Relaxed structures: Fm-3m Pt(111) on Fd-3m YPt2(111)

4 cells of Pt(111) on 1 of YPt2(111), with [01-1] along [10-1]; the film is strained by −3.0% and −3.0% in the plane and +4.2% along its normal. The learned potential PET-MAD placed the film on the substrate, for up to three pairs of terminations. DFT then relaxed up to 6 Å on each side of the interface, with the rest of the substrate held and the rest of the film rigid, and the same atoms of each slab alone.

The interface (36 Pt and 6 Y atoms), relaxed in r2SCAN+rVV10:
42
Lattice="5.3971 0 0 -2.6986 4.674 0 0 0 38.4" pbc="T T F"
Pt 2.698 0.035 6.559
Pt 1.375 2.329 6.554
Pt 4.025 2.327 6.552
Y 0.002 0.003 7.664
Pt -0.001 3.114 8.678
Y 2.7 1.558 9.132
Pt 0 1.558 10.832
Pt -1.349 3.895 10.832
Pt 1.349 3.895 10.832
Y 2.699 1.558 12.485
Pt -2.692 4.672 12.999
Y -0.005 3.119 13.585
Pt 1.361 0.788 15.185
Pt 4.042 0.78 15.184
Pt 2.704 3.104 15.185
Y 0.014 3.112 16.936
Pt 2.712 1.552 17.416
Y -2.689 4.672 17.766
Pt -1.329 2.351 19.604
Pt 1.346 2.355 19.583
Pt 0.01 4.671 19.614
Pt 0.017 0.007 20.364
Pt 0.04 3.113 22.052
Pt 1.407 0.792 22.427
Pt 2.734 3.091 22.429
Pt 4.056 0.795 22.453
Pt -0.035 1.618 24.743
Pt 2.658 1.607 24.75
Pt 1.303 3.935 24.745
Pt -1.378 3.938 24.759
Pt 2.59 0.091 27.105
Pt 5.289 0.091 27.105
Pt 1.241 2.428 27.105
Pt 3.94 2.428 27.105
Pt 1.244 0.868 29.457
Pt 3.942 0.868 29.457
Pt -0.106 3.205 29.457
Pt 2.593 3.205 29.457
Pt -0.109 1.646 31.853
Pt 2.589 1.646 31.853
Pt -1.458 3.983 31.853
Pt 1.24 3.983 31.853

The slab of Fd-3m YPt2(111) alone (12 Pt and 6 Y atoms), relaxed in r2SCAN+rVV10:
18
Lattice="5.3971 0 0 -2.6986 4.674 0 0 0 25.6" pbc="T T F"
Pt 2.698 0.035 7.148
Pt 1.375 2.329 7.143
Pt 4.025 2.327 7.141
Y 0.002 0.003 8.253
Pt -0.001 3.114 9.268
Y 2.7 1.558 9.721
Pt 0 1.558 11.421
Pt -1.349 3.895 11.421
Pt 1.349 3.895 11.421
Y 2.699 1.558 13.074
Pt 5.37 0.018 13.605
Y -0.011 3.118 14.056
Pt 1.384 0.733 15.786
Pt 2.73 3.071 15.758
Pt 4.082 0.737 15.9
Y 0.044 3.069 17.245
Pt 2.609 1.615 18.076
Y -2.675 4.643 18.47

The strained slab of Fm-3m Pt(111) alone (24 Pt atoms), relaxed in r2SCAN+rVV10:
24
Lattice="5.3971 0 0 -2.6986 4.674 0 0 0 25.6" pbc="T T F"
Pt -1.066 2.23 6.91
Pt 1.632 2.23 6.91
Pt -2.416 4.567 6.91
Pt 0.283 4.567 6.91
Pt 1.57 0.707 9.278
Pt 4.269 0.707 9.278
Pt 0.221 3.044 9.278
Pt 2.919 3.044 9.278
Pt 0.081 1.568 11.631
Pt 2.78 1.568 11.631
Pt -1.268 3.905 11.631
Pt 1.431 3.905 11.631
Pt 0.02 0.046 13.972
Pt 2.718 0.046 13.972
Pt -1.329 2.383 13.972
Pt 1.369 2.383 13.972
Pt 1.372 0.824 16.324
Pt 4.07 0.824 16.324
Pt 0.022 3.16 16.324
Pt 2.721 3.16 16.324
Pt 0.019 1.602 18.72
Pt 2.717 1.602 18.72
Pt -1.33 3.939 18.72
Pt 1.368 3.939 18.72

The interface (36 Pt and 6 Y atoms), relaxed in r2SCAN+rVV10:
42
Lattice="5.3971 0 0 -2.6986 4.674 0 0 0 40.32" pbc="T T F"
Y 0.006 0 7.423
Pt -0.008 3.107 7.773
Y 2.701 1.556 8.559
Pt 0.004 1.564 10.059
Pt -1.351 3.888 10.054
Pt 1.34 3.899 10.055
Y 2.7 1.56 11.79
Pt 0 0 12.254
Y 0 3.116 12.805
Pt 1.354 0.773 14.44
Pt 4.058 0.768 14.446
Pt 2.713 3.115 14.439
Y 0.024 3.102 16.122
Pt 2.707 1.553 16.606
Y -2.674 4.659 17.619
Pt -1.305 2.329 18.737
Pt 0.028 4.639 18.737
Pt 1.354 2.334 18.76
Pt 1.377 0.752 21.048
Pt 4.095 0.751 21.042
Pt 0.033 3.096 21.045
Pt 2.735 3.104 21.048
Pt -0.028 1.57 23.405
Pt 2.672 1.572 23.43
Pt -1.376 3.909 23.407
Pt 1.323 3.911 23.405
Pt 2.537 0.091 25.774
Pt 5.236 0.092 25.776
Pt 1.188 2.429 25.768
Pt 3.887 2.429 25.774
Pt 1.053 0.949 28.128
Pt 3.751 0.949 28.128
Pt -0.297 3.286 28.128
Pt 2.402 3.286 28.128
Pt -0.294 1.726 30.481
Pt 2.405 1.726 30.481
Pt -1.643 4.063 30.481
Pt 1.055 4.063 30.481
Pt 2.401 0.167 32.877
Pt 5.1 0.167 32.877
Pt 1.052 2.504 32.877
Pt 3.751 2.504 32.877

The slab of Fd-3m YPt2(111) alone (12 Pt and 6 Y atoms), relaxed in r2SCAN+rVV10:
18
Lattice="5.3971 0 0 -2.6986 4.674 0 0 0 25.6" pbc="T T F"
Y 0.006 0 7.154
Pt -0.008 3.107 7.505
Y 2.701 1.556 8.291
Pt 0.004 1.564 9.791
Pt -1.351 3.888 9.785
Pt 1.34 3.899 9.786
Y 2.7 1.56 11.521
Pt 0 0 11.985
Y 0 3.116 12.536
Pt 1.356 0.777 14.163
Pt 4.053 0.779 14.186
Pt 2.701 3.113 14.163
Y -0.001 3.118 15.816
Pt 2.683 1.569 16.338
Y 5.388 0.006 17.271
Pt -1.333 2.353 18.429
Pt 1.322 2.354 18.448
Pt -0.005 4.653 18.427

The interface (36 Pt and 6 Y atoms), relaxed in r2SCAN+rVV10:
42
Lattice="5.3971 0 0 -2.6986 4.674 0 0 0 40.32" pbc="T T F"
Pt 0.01 3.133 6.935
Y 2.689 1.531 7.497
Pt -0.207 1.568 9.175
Pt 1.435 3.705 9.186
Pt -1.24 4.058 9.181
Y 2.7 1.555 10.824
Pt 2.696 4.673 11.338
Y 0.001 3.113 11.883
Pt 1.349 0.779 13.518
Pt 4.048 0.779 13.518
Pt 2.698 3.116 13.518
Y 0.004 3.116 15.211
Pt 2.712 1.547 15.703
Y -2.694 4.672 16.2
Pt 1.35 2.335 17.827
Pt -1.331 2.353 17.858
Pt 0.028 4.667 17.875
Y -2.668 4.67 19.411
Pt 0.098 3.04 20.134
Pt 3.866 0.964 21.618
Pt 1.203 0.945 21.707
Pt 2.505 3.252 21.72
Pt 2.581 0.121 23.925
Pt 3.941 2.483 23.934
Pt 5.273 0.14 23.974
Pt 1.213 2.48 24.01
Pt 0.042 1.606 26.334
Pt 2.745 1.605 26.346
Pt -1.302 3.942 26.301
Pt 1.392 3.945 26.333
Pt 1.511 0.759 28.679
Pt 4.21 0.759 28.679
Pt 0.162 3.096 28.679
Pt 2.861 3.096 28.679
Pt -1.187 2.314 31.032
Pt 1.511 2.314 31.032
Pt -2.537 4.651 31.032
Pt 0.162 4.651 31.032
Pt 0.16 1.538 33.428
Pt 2.858 1.538 33.428
Pt -1.19 3.875 33.428
Pt 1.509 3.875 33.428

The slab of Fd-3m YPt2(111) alone (12 Pt and 6 Y atoms), relaxed in r2SCAN+rVV10:
18
Lattice="5.3971 0 0 -2.6986 4.674 0 0 0 25.6" pbc="T T F"
Pt 0.01 3.133 6.606
Y 2.689 1.531 7.167
Pt -0.207 1.568 8.846
Pt 1.435 3.705 8.857
Pt -1.24 4.058 8.852
Y 2.7 1.555 10.495
Pt 2.696 4.673 11.008
Y 0.001 3.113 11.553
Pt 1.349 0.779 13.189
Pt 4.048 0.779 13.189
Pt 2.698 3.116 13.189
Y 0.003 3.111 14.846
Pt 2.698 1.561 15.406
Y 2.69 4.67 15.827
Pt 1.214 2.177 17.557
Pt -1.436 2.53 17.564
Pt 0.19 4.653 17.556
Y 2.679 4.669 18.948
